Relaxed surfaces of UPt (Cmcm)

Miller indices refer to the conventional cell with roughly a = 4.0 Å, b = 10.7 Å, c = 4.3 Å. A slab's termination, or an adsorbate's site, needn't be the most stable one. Unless it was free, the lattice is the bulk crystal's, which may come from another functional.

A (010) slab with H added as an adsorbate (1 H, 8 Pt and 8 U atoms, net moment 1.3 μB), relaxed in r2SCAN with the first 8 atoms held:
17
Lattice="3.9429 4.3318 0 -3.9429 4.3318 0 0 0 24.0794" pbc="T T F"
Pt -0.021 3.233 7.529
Pt -0.021 7.565 7.529
U -1.992 5.399 7.698
U 1.951 5.399 7.698
U -0.021 3.233 10.286
U -0.021 7.565 10.286
Pt -1.992 5.399 10.61
Pt 1.951 5.399 10.61
Pt -1.97 3.281 12.753
Pt 1.929 3.281 12.753
U -0.021 1.101 13.099
U -0.021 5.47 13.116
U -1.996 3.324 15.695
U 1.955 3.324 15.695
Pt -0.021 1.115 15.882
Pt -0.021 5.523 15.865
H -0.021 2.438 17.05

A (010) slab with H added as an adsorbate (1 H, 8 Pt and 8 U atoms, net moment 1.1 μB), relaxed in r2SCAN with the first 8 atoms held:
17
Lattice="3.9429 4.3318 0 -3.9429 4.3318 0 0 0 24.0794" pbc="T T F"
Pt -0.021 3.233 7.529
Pt -0.021 7.565 7.529
U -1.992 5.399 7.698
U 1.951 5.399 7.698
U -0.021 3.233 10.286
U -0.021 7.565 10.286
Pt -1.992 5.399 10.61
Pt 1.951 5.399 10.61
Pt -1.992 3.233 12.759
Pt 1.951 3.233 12.759
U -0.021 1.068 13.083
U -0.021 5.399 13.104
U -1.992 3.233 15.73
U 1.951 3.233 15.73
Pt -0.021 5.399 15.827
Pt -0.021 1.068 16.031
H -0.021 1.068 17.684

A (010) slab with H added as an adsorbate (1 H, 8 Pt and 8 U atoms, net moment 1.2 μB), relaxed in r2SCAN with the first 8 atoms held:
17
Lattice="3.9429 4.3318 0 -3.9429 4.3318 0 0 0 24.0794" pbc="T T F"
Pt -0.021 3.233 7.529
Pt -0.021 7.565 7.529
U -1.992 5.399 7.698
U 1.951 5.399 7.698
U -0.021 3.233 10.286
U -0.021 7.565 10.286
Pt -1.992 5.399 10.61
Pt 1.951 5.399 10.61
Pt -1.98 3.233 12.766
Pt 1.939 3.233 12.77
U -0.021 1.059 13.109
U -0.021 5.408 13.109
U -2.013 3.233 15.689
U 1.971 3.233 15.692
Pt -0.02 1.055 15.873
Pt -0.02 5.412 15.873
H -0.021 3.233 16.878

A (010) slab (8 Pt and 8 U atoms, net moment 1.6 μB), relaxed in r2SCAN with the first 8 atoms held:
16
Lattice="3.9429 4.3318 0 -3.9429 4.3318 0 0 0 24.0794" pbc="T T F"
Pt -0.021 3.233 7.529
Pt -0.021 7.565 7.529
U -1.992 5.399 7.698
U 1.951 5.399 7.698
U -0.021 3.233 10.286
U -0.021 7.565 10.286
Pt -1.992 5.399 10.61
Pt 1.951 5.399 10.61
Pt -1.994 3.236 12.768
Pt 1.953 3.236 12.768
U -0.021 1.071 13.128
U -0.021 5.4 13.085
U -1.993 3.235 15.674
U 1.952 3.235 15.674
Pt -0.021 5.4 15.808
Pt -0.021 1.069 15.887
